Relaxed structures: amorphous Al35B27Si26Y12 oxide

A learned potential made each cell by melting and quenching, and DFT then relaxed it at 0 K.

A cell of the glass, with its volume free (Al13B10O62Si10Y5), relaxed in r2SCAN+rVV10:
100
Lattice="10.7341 0 0 0 10.7341 0 0 0 10.7341" pbc="T T T"
O 1.583 2.135 0.088
O 0.411 0.09 0.318
Y 3.495 3.641 0.473
O 2.752 5.643 0.466
O 7.508 10.107 0.516
B 4.497 0.591 0.667
O 10.02 8.282 0.85
Y 7.981 3.898 1.002
O 4.397 10.007 1.051
O 5.678 3.835 1.159
O 9.488 5.589 1.233
B 1.781 5.523 1.371
O 4.004 1.57 1.47
Al 10.45 9.848 1.551
Al 0.807 2.574 1.693
O 1.409 4.216 1.736
O 9.799 2.289 1.841
B 5.591 4.854 2.034
O 1.168 6.623 2.01
O 6.794 5.608 2.133
Si 7.568 10.469 2.06
Al 9.919 7.018 2.207
O 7.476 1.36 2.501
Si 4.613 9.503 2.556
O 9.061 10.168 2.587
O 4.47 5.155 2.698
O 3.888 8.065 2.705
O 0.968 9.365 2.723
O 1.602 1.608 2.887
O 6.274 9.694 2.872
B 7.076 6.676 3.001
O 8.254 7.294 2.959
Al 3.277 1.364 3.068
Si 8.828 2.1 3.119
O 8.396 3.689 3.321
Al 1.782 7.648 3.367
Al 4.368 6.623 3.606
O 3.849 10.473 3.626
O 6.079 7.029 3.913
O 10.645 7.38 3.905
O 4.284 2.405 4.029
B 0.936 9.665 4.076
O 2.805 6.537 4.399
O 9.41 1.739 4.546
B 8.329 4.522 4.463
O 1.983 9.005 4.682
O 9.379 5.331 4.782
O 10.722 10.286 4.773
O 7.178 4.489 5.132
B 4.213 2.109 5.313
Si 10.087 6.725 5.316
Y 6.681 8.865 5.269
Si 10.382 0.911 5.539
O 2.012 4.095 5.482
Al 3.317 9.91 5.5
O 3.542 0.996 5.802
O 1.021 1.672 5.876
Al 2.188 5.784 5.879
O 4.593 8.78 5.85
O 7.172 0.059 5.998
O 9.008 7.733 6.106
O 0.638 6.489 6.223
O 4.803 2.97 6.255
Al 6.459 3.585 6.37
Si 1.334 3.124 6.543
O 9.574 0.711 6.903
O 2.214 10.115 7.048
Si 7.951 0.854 7.145
O 7.63 2.49 7.077
O 3.404 5.712 7.152
O 6.728 7.81 7.17
O 0.071 3.644 7.304
Al 3.974 4.068 7.536
O 5.865 4.742 7.525
Al 2.951 0.987 7.585
O 2.59 2.769 7.629
Si 8.215 7.369 7.564
O 8.525 5.858 7.831
O 4.525 0.45 8.029
Y 4.663 7.613 8.105
Y 9.042 3.915 8.329
Si 1.833 9.496 8.549
O 7.787 0.393 8.668
O 0.388 8.907 8.823
O 8.537 8.283 8.984
O 3.021 8.585 9.029
B 5.107 0.001 9.131
O 1.915 0.385 9.201
Si 5.881 4.835 9.18
O 5.728 9.499 9.198
O 4.459 3.929 9.274
O 5.641 6.344 9.596
Al 7.44 9.694 9.567
O 7.196 4.07 9.71
Al 10.166 7.904 9.841
O 10.509 6.202 9.858
O 5.046 0.902 10.214
B 1.281 0.875 10.382
O 9.809 3.964 10.367
B 10.033 5.28 10.711

A cell of the glass, with its volume free (Al14B10O62Si10Y4), relaxed in r2SCAN+rVV10:
100
Lattice="10.7349 0 0 0 10.7349 0 0 0 10.7349" pbc="T T T"
O 3.502 5.337 0.012
Al 3.729 3.545 0.147
O 0.975 1.114 0.255
O 8.62 8.163 0.313
O 5.893 0.671 0.369
Al 10.125 6.712 0.354
O 9.471 2.558 0.461
O 2.668 8.02 0.502
O 5.907 8.689 0.665
O 5.503 3.231 0.792
O 7.424 4.501 1.181
Si 7.34 8.245 1.327
Al 2.212 1.368 1.425
B 6.7 3.348 1.421
O 3.35 10.715 1.39
O 2.976 2.854 1.466
Y 4.664 6.662 1.457
Si 2.736 9.241 1.566
Si 9.048 2.213 1.964
O 7.361 2.307 2.041
O 6.929 6.84 2.019
O 10.199 6.474 2.087
O 1.25 9.321 2.207
O 9.527 0.779 2.419
O 7.609 9.336 2.489
O 3.91 8.567 2.581
Y 5.807 0.124 2.724
Al 0.229 10.648 2.894
O 1.47 1.156 3.028
O 9.583 3.408 2.97
O 4.004 5.5 2.995
Y 8.36 5.547 3.144
Y 0.582 7.584 3.682
B 3.566 8.715 3.972
O 10.224 9.531 3.976
O 5.656 1.77 4.109
Al 8.471 9.378 4.107
O 8.766 7.461 4.264
Al 3.323 4.827 4.439
O 2.523 8.098 4.449
O 7.297 10.607 4.509
Al 1.992 1.78 4.619
Si 9.906 3.13 4.605
O 4.341 9.697 4.571
O 3.32 2.985 4.721
O 1.67 5.47 4.747
O 9.951 4.729 5.035
O 7.354 4.955 4.957
Al 7.18 1.504 5.072
O 8.75 2.171 5.05
O 0.578 2.615 5.088
O 2.234 0.265 5.439
Al 4.784 2.292 5.623
Si 0.522 5.331 5.878
O 4.271 5.357 5.851
Si 9.066 7.375 5.884
O 10.649 6.913 5.981
Si 3.594 10.335 5.977
O 8.798 8.984 6.057
B 7.824 5.148 6.209
O 6.457 2.46 6.364
O 4.517 0.786 6.508
O 8.02 6.496 6.673
B 4.6 4.773 6.974
O 3.501 9.078 6.991
O 4.28 3.388 7.144
O 8.234 4.263 7.155
O 0.843 4.626 7.256
B 8.877 9.585 7.305
O 8.283 0.089 7.398
Al 7.34 2.974 7.787
O 2.422 2.242 7.999
O 5.352 5.246 8.022
B 3.653 2.658 8.186
O 9.455 8.861 8.254
B 7.344 0.165 8.402
Al 1.072 3.297 8.374
Si 3.581 8.586 8.525
O 6.933 1.454 8.703
O 4.744 7.425 8.777
O 10.478 2.309 8.852
B 5.464 6.297 8.882
O 2.147 7.934 8.918
O 6.853 9.822 9.008
O 4.357 2.622 9.42
O 7.13 3.619 9.517
O 4.033 9.798 9.47
O 1.92 4.002 9.819
Al 9.605 9.201 9.945
O 6.325 6.094 9.989
O 9.456 0.154 10.138
Al 5.99 2.111 10.097
Si 10.334 1.503 10.239
O 9.024 5.625 10.223
B 1.616 7.699 10.196
Al 5.583 9.931 10.199
Si 7.562 5.013 10.288
B 2.168 5.232 10.317
O 1.233 6.221 10.444
O 0.273 8.229 10.474

A cell of the glass, with its volume free (Al13B10O62Si10Y5), relaxed in r2SCAN+rVV10:
100
Lattice="10.7152 0 0 0 10.7152 0 0 0 10.7152" pbc="T T T"
O 3.582 3.232 0.129
Al 0.628 8.994 0.071
Al 9.182 10.385 0.096
B 4.897 3.182 0.164
O 2.156 5.369 0.412
Si 3.659 6.088 0.631
O 6.163 8.082 0.622
O 10.052 5.504 0.665
O 3.499 7.715 0.813
O 7.597 4.212 0.924
Y 9.656 3.284 0.999
O 5.495 2.416 1.141
Si 3.414 9.32 1.151
O 10.021 9.428 1.316
O 1.822 9.518 1.368
Al 0.835 5.465 1.618
O 4.58 5.355 1.674
B 7.171 4.917 2.002
O 7.409 6.256 2.056
B 4.751 1.891 2.189
Si 6.624 7.673 2.171
O 4.324 9.852 2.323
O 0.619 3.929 2.416
O 0.859 7.024 2.413
O 3.457 1.972 2.482
O 7.717 8.792 2.598
O 8.663 2.155 2.818
O 0.489 1.057 3.077
O 5.67 1.293 3.087
O 6.643 4.224 3.074
Y 0.398 9.445 3.134
O 5.484 7.499 3.286
Al 7.004 2.498 3.379
O 2.516 5.759 3.567
B 1.626 6.771 3.551
Si 9.757 1.361 3.768
Y 2.052 2.831 3.784
Y 4.756 5.525 3.8
Al 5.068 10.445 3.838
O 9.143 10.553 3.906
Si 7.962 9.386 4.095
O 1.343 7.713 4.514
O 6.561 9.942 4.592
O 4.312 3.474 4.798
O 8.851 8.329 4.937
O 10.035 2.138 5.112
O 6.886 2.437 5.093
O 3.841 10.597 5.059
Si 5.643 3.236 5.702
O 1.346 9.944 5.819
O 2.033 1.625 5.91
O 6.138 4.83 5.907
Si 2.673 0.139 6.116
Al 1.216 8.267 6.138
O 2.578 5.611 6.238
Al 0.364 2.15 6.485
O 0.867 3.808 6.508
O 8.017 6.171 6.612
Al 8.781 7.722 6.57
B 3.315 6.606 6.792
B 6.971 5.407 6.897
O 2.755 7.853 6.923
O 5.38 2.499 7.146
O 10.54 7.759 7.123
Si 1.787 4.731 7.376
O 4.466 6.373 7.442
O 6.152 10.518 7.399
O 7.867 8.848 7.499
O 3.254 10.483 7.688
O 10.473 1.537 7.922
B 6.761 9.403 7.937
Si 6.018 1.287 8.042
O 6.552 5.088 8.187
O 2.981 4.132 8.407
O 0.989 5.641 8.441
O 7.465 1.559 8.647
Al 4.764 4.91 8.625
Al 0.465 7.248 8.721
Y 3.823 8.11 8.946
O 6.036 8.764 9.041
Si 3.488 0.475 9.176
O 4.923 1.19 9.238
Al 0.509 1.37 9.426
O 2.263 1.413 9.428
O 1.681 8.294 9.448
B 8.339 2.137 9.494
O 8.608 3.458 9.489
Al 7.362 4.663 9.837
O 4.266 6.117 9.84
O 5.641 3.875 9.925
O 8.244 6.203 9.943
O 0.035 10.447 9.931
Al 2.175 3.722 10.07
O 10.192 7.531 10.162
O 0.608 2.974 10.293
B 6.711 8.8 10.306
O 3.69 9.981 10.327
O 7.732 9.64 10.362
B 9.415 6.403 10.544
O 8.928 1.416 10.557

A cell of the glass, with its volume free (Al13B11O62Si10Y4), relaxed in r2SCAN+rVV10:
100
Lattice="10.6446 0 0 0 10.6446 0 0 0 10.6446" pbc="T T T"
Y 8.591 0.471 0.222
O 5.371 4.027 0.258
O 8.015 4.343 0.254
O 7.488 6.941 0.397
B 4.055 7.67 0.402
Si 4.002 4.863 0.492
O 6.836 9.48 0.735
O 4.415 6.407 0.831
O 0.367 4.105 0.913
O 10.032 7.288 1.047
B 0.77 9.262 1.141
O 4.57 8.754 1.18
Y 3.581 0.486 1.51
B 5.734 9.456 1.478
B 8.133 4.354 1.576
Si 8.543 6.973 1.628
O 10.628 10.288 1.556
O 3.093 4.378 1.746
Y 0.918 5.824 2.005
O 1.624 8.495 1.967
O 7.803 3.261 2.344
O 8.572 5.475 2.307
O 5.499 10.392 2.501
O 8.588 0.849 2.728
O 2.589 2.044 2.712
O 8.139 8.103 2.688
Al 10.117 0.079 3.167
B 2.248 8.874 3.185
Si 2.982 3.561 3.311
O 2.428 10.231 3.336
Si 7.987 2.159 3.461
O 4.597 3.397 3.575
O 2.076 4.915 3.814
O 0.138 6.634 3.859
O 2.702 7.904 3.99
O 10.148 9.294 4.045
O 0.329 1.313 4.07
O 6.477 1.753 4.11
O 6.179 7.203 4.106
Si 7.487 8.104 4.182
Al 5.894 10.621 4.214
Al 2.101 1.142 4.276
Si 5.629 3.097 4.748
Al 2.725 6.349 4.732
Si 10.197 7.86 4.693
O 7.198 9.604 4.657
O 8.724 2.619 4.83
O 6.665 4.338 4.792
O 2.504 2.836 4.949
Al 5.776 5.888 5.112
O 8.651 7.366 5.123
O 4.146 5.556 5.223
O 4.566 0.071 5.26
Al 10.296 2.165 5.463
O 0.111 3.783 5.881
O 2.005 0.332 5.965
Y 8.663 4.857 6.008
Al 1.835 4.112 6.081
O 0.394 8.133 6.054
O 5.167 2.672 6.215
O 1.874 6.028 6.286
O 6.729 6.023 6.597
Al 3.604 10.614 6.657
O 10.539 1.097 6.813
B 1.069 0.508 7.03
Si 0.793 6.975 7.087
O 10.193 5.951 7.246
O 5.177 7.601 7.32
B 4.888 2.365 7.514
O 2.587 3.804 7.633
B 6.257 6.802 7.589
O 3.939 1.357 7.784
O 3.626 9.28 7.837
B 4.865 8.667 8.146
O 8.476 4.645 8.192
O 1.596 0.149 8.261
O 5.577 2.94 8.525
B 9.804 5.22 8.49
O 1.027 7.749 8.485
O 6.833 6.806 8.826
O 0.113 4.268 8.929
B 2.481 3.885 8.957
O 5.717 9.147 9.056
Al 2.818 1.214 9.294
Al 2.196 9.092 9.268
O 9.532 6.274 9.464
O 1.848 2.741 9.639
Al 7.872 5.598 9.697
O 8.75 9.022 9.682
O 3.096 4.803 9.766
Al 10.133 7.888 9.856
Al 7.088 8.379 9.923
O 3.227 7.848 10.037
Si 5.603 2.575 10.148
Si 0.252 3.245 10.2
O 10.022 1.923 10.295
O 4.18 1.816 10.436
O 2.723 10.471 10.364
O 0.761 8.97 10.452
O 6.841 1.678 10.558

A cell of the glass, with its volume free (Al13B10O60Si9Y5), relaxed in r2SCAN+rVV10:
97
Lattice="10.7252 0 0 0 10.7252 0 0 0 10.7252" pbc="T T T"
O 3.854 3.328 0.119
B 1.864 5.686 0.18
O 9.952 8.366 0.206
O 9.74 3.135 0.309
Al 5.767 8.149 0.447
O 6.482 9.69 0.433
Si 8.866 4.397 0.637
Al 0.926 8.519 0.584
O 1.554 4.511 0.729
O 1.708 6.91 0.74
O 6.662 6.688 0.809
Si 7.02 0.371 0.937
O 7.308 4.07 1.022
Si 2.628 3.28 1.144
O 4.12 7.926 1.126
O 1.824 1.937 1.261
Al 0.694 0.656 1.451
O 5.903 1.443 1.473
O 1.344 9.825 1.53
O 9.416 5.264 1.894
O 8.035 0.264 2.206
B 3.873 8.299 2.438
O 3.258 3.773 2.582
Y 7.197 5.682 2.787
O 10.424 0.879 2.9
O 2.66 8.308 2.977
O 4.999 8.646 3.128
Al 10.523 5.363 3.261
O 0.432 6.957 3.346
Si 9.163 0.078 3.442
Y 6.684 1.978 3.527
O 8.019 7.438 3.549
O 0.977 4.212 3.819
O 8.215 3.48 3.859
Si 2.571 4.442 3.886
O 9.499 9.284 3.879
O 2.839 6.044 3.994
Si 1.856 7.335 3.957
O 5.704 4.796 4.052
B 8.986 8.057 4.236
O 5.99 0.073 4.267
Si 4.948 9.575 4.493
O 8.301 0.705 4.692
O 9.389 5.23 4.738
O 3.517 10.165 4.813
B 8.993 3.802 4.904
O 3.425 3.898 5.171
Si 5.038 4.14 5.341
O 9.44 7.474 5.439
O 1.761 8.024 5.449
O 5.665 2.618 5.467
O 5.805 8.855 5.694
Al 7.123 10.374 5.677
B 9.179 6.197 5.785
O 9.441 3.139 5.96
Y 2.052 10.478 6.267
B 2.467 7.576 6.605
O 8.279 9.483 6.637
O 1.339 2.1 6.736
O 5.405 4.871 6.78
O 3.548 1.46 6.936
O 10.574 10.413 6.858
Al 5.277 1.727 6.952
O 8.763 5.722 6.972
O 2.335 6.305 7.004
O 6.205 0.304 7.086
B 2.605 2.439 7.201
Al 10.566 2.878 7.234
O 3.195 8.568 7.208
B 9.416 9.793 7.207
O 2.894 3.555 7.893
Y 5.335 9.055 7.89
B 5.757 4.295 7.972
O 0.312 4.451 8.078
Al 2.056 5.037 8.118
O 5.743 2.918 8.18
Al 9.729 5.604 8.403
O 9.907 1.798 8.477
O 1.794 10.716 8.616
O 10.384 7.159 8.7
O 9.503 9.634 8.677
Al 0.08 0.221 8.774
O 6.148 4.988 9.089
O 4.055 10.218 9.193
O 7.801 7.713 9.25
B 2.748 9.957 9.267
Si 9.364 8.167 9.462
O 5.011 7.592 9.605
O 2.585 5.821 9.68
O 8.726 5.276 9.919
Al 7.097 6.223 9.881
O 2.224 8.797 9.907
Al 9.329 1.735 10.165
Al 3.322 7.448 10.247
O 7.662 1.241 10.403
Y 5.83 2.926 10.484
O 10.528 0.541 10.563

A cell of the glass, with its volume free (Al14B10O62Si10Y4), relaxed in r2SCAN+rVV10:
100
Lattice="10.8773 0 0 0 10.8773 0 0 0 10.8773" pbc="T T T"
B 0.396 10.694 0.059
B 4.63 0.693 0.648
O 8.492 0.673 0.632
O 10.841 7.254 0.596
O 3.322 8.961 0.554
O 5.891 0.362 0.815
B 8.11 1.913 0.882
O 0.201 0.621 1.094
O 1.427 4.843 1.065
O 7.871 9.003 1.15
Al 0.21 5.99 1.689
O 3.793 0.279 1.949
Al 6.764 10.074 1.863
O 6.326 4.638 2.008
Si 3.869 9.415 1.971
O 7.95 2.406 2.19
O 3.29 2.886 2.324
O 0.783 9.229 2.315
O 5.377 9.088 2.41
O 9.704 5.475 2.492
O 4.758 6.361 2.484
B 6.009 5.874 2.596
Al 0.441 0.008 2.705
Y 3.053 4.977 2.679
Si 6.997 3.512 2.94
O 1.436 6.653 2.898
Si 3.146 1.494 3.053
O 7.325 0.053 3.298
Si 1.516 8.218 3.285
O 3.107 8.723 3.275
O 1.782 0.805 3.415
O 6.902 6.465 3.469
O 5.84 2.658 3.683
Al 8.577 5.763 3.716
O 7.996 4.086 4.07
O 10.308 10.862 4.174
Y 8.956 1.763 4.329
Y 5.078 7.853 4.442
O 3.908 1.602 4.526
O 10.854 2.844 4.54
Si 6.831 10.358 4.72
B 5.146 2.184 4.767
O 3.725 6.029 4.846
O 0.932 8.422 4.797
O 1.94 4.239 4.861
O 9.319 6.823 4.945
O 7.229 8.78 4.856
O 5.24 10.248 4.9
B 0.757 3.592 5.273
Al 0.225 10.015 5.509
O 7.647 0.409 5.754
Si 2.673 5.393 5.848
Al 10.803 7.28 5.877
Al 8.436 8.12 5.859
O 5.583 2.171 6.037
O 1.354 6.305 6.301
O 9.985 8.887 6.333
O 1.775 10.539 6.267
O 8.636 2.544 6.356
O 4.335 8.454 6.559
O 0.418 3.806 6.665
Y 4.149 10.826 6.706
Al 7.089 1.739 6.922
O 0.103 1.013 7.088
B 1.424 0.669 7.15
Al 10.137 2.547 7.229
O 3.027 4.834 7.31
O 7.732 7.439 7.259
O 10.099 6.292 7.416
Al 0.678 5.282 7.696
O 6.058 0.409 7.868
O 2.424 1.195 7.942
B 3.939 8.311 7.855
O 7.037 3.295 8.347
O 5.641 5.217 8.319
Si 8.722 6.699 8.27
B 6.827 4.699 8.483
O 3.592 9.536 8.502
O 8.086 1.127 8.613
O 3.739 7.228 8.628
B 7.093 0.069 8.695
Al 3.986 5.5 8.68
O 9.757 3.059 8.841
O 7.984 5.379 8.845
Si 8.282 2.646 9.247
O 1.167 8.202 9.323
O 0.9 5.186 9.362
O 9.304 7.681 9.416
O 7.4 9.876 9.389
Al 2.425 1.391 9.731
Al 2.557 9.104 9.859
O 1.629 2.798 10.215
O 3.382 4.822 10.165
Si 10.691 8.067 10.154
O 1.566 10.714 10.169
Si 1.839 4.375 10.405
O 3.96 1.16 10.497
O 10.295 9.719 10.529
O 7.887 2.855 10.785
Al 8.483 9.942 10.763
